Relaxed structures: P4/nmm BaHBr(001) on F-43m BP(100)

1 cell of BaHBr(001) on 2 of BP(100), with [010] along [001]; the film is strained by +0.2% and +0.2% in the plane and +0.0% along its normal. The learned potential PET-MAD placed the film on the substrate, for up to three pairs of terminations. DFT then relaxed up to 6 Å on each side of the interface, with the rest of the substrate held and the rest of the film rigid, and the same atoms of each slab alone.

The strained slab of P4/nmm BaHBr(001) alone (6 Ba, 6 Br and 6 H atoms), relaxed in r2SCAN+rVV10:
18
Lattice="3.201 3.201 0 -3.201 3.201 0 0 0 33.6" pbc="T T F"
Br -0.017 4.814 6.909
Ba -0.019 1.617 8.078
H -1.622 3.215 9.491
H 1.58 3.213 9.491
Ba -0.019 4.815 10.907
Br -0.018 1.61 11.989
Br -0.018 4.811 14.278
Ba -0.018 1.61 15.374
H -1.618 3.211 16.801
H 1.583 3.211 16.801
Ba -0.018 4.811 18.229
Br -0.018 1.61 19.324
Br -0.018 4.811 21.614
Ba -0.024 1.612 22.697
H -1.622 3.21 24.112
H 1.576 3.211 24.112
Ba -0.02 4.814 25.52
Br -0.019 1.613 26.691

The interface (20 B, 6 Ba, 6 Br, 6 H and 20 P atoms), relaxed in r2SCAN+rVV10:
58
Lattice="3.201 3.201 0 -3.201 3.201 0 0 0 56" pbc="T T F"
B 3.195 3.197 6.637
P -0.001 1.741 6.912
P 0.002 4.653 6.915
B -1.598 1.602 8.111
B 1.6 1.599 8.108
P -1.596 3.201 9.254
P 1.599 3.201 9.252
B 0 0 10.378
B 0.001 3.202 10.379
P 0 1.601 11.509
P 0 4.802 11.509
B -1.601 1.601 12.641
B 1.601 1.601 12.641
P -1.6 3.201 13.773
P 1.6 3.201 13.773
B 0 0 14.904
B 0 3.201 14.904
P 0 1.601 16.036
P 0 4.802 16.036
B -1.601 1.601 17.168
B 1.601 1.601 17.168
P -1.6 3.201 18.299
P 1.6 3.201 18.299
B 0 0 19.431
B 0 3.201 19.431
P 0 1.601 20.563
P 0 4.802 20.563
B -1.601 1.601 21.695
B 1.601 1.601 21.695
P -1.602 3.198 22.831
P 1.604 3.198 22.831
B 0.001 0.004 23.965
B 0.001 3.209 23.96
P 0.002 1.605 25.1
P 0.002 4.799 25.095
B -1.604 1.638 26.215
B 1.608 1.638 26.217
P -1.718 3.203 27.414
P 1.715 3.205 27.413
B -0.001 3.413 27.967
Br -0.004 4.35 29.9
Ba -0.004 1.071 30.588
H -1.617 2.665 32.088
H 1.609 2.665 32.088
Ba -0.004 4.254 33.55
Br -0.004 1.048 34.64
Br -0.004 4.249 36.929
Ba -0.004 1.048 38.025
H -1.605 2.648 39.452
H 1.596 2.648 39.452
Ba -0.004 4.249 40.879
Br -0.004 1.048 41.975
Br -0.004 4.249 44.265
Ba -0.011 1.05 45.347
H -1.608 2.647 46.763
H 1.589 2.648 46.763
Ba -0.007 4.251 48.171
Br -0.006 1.05 49.342
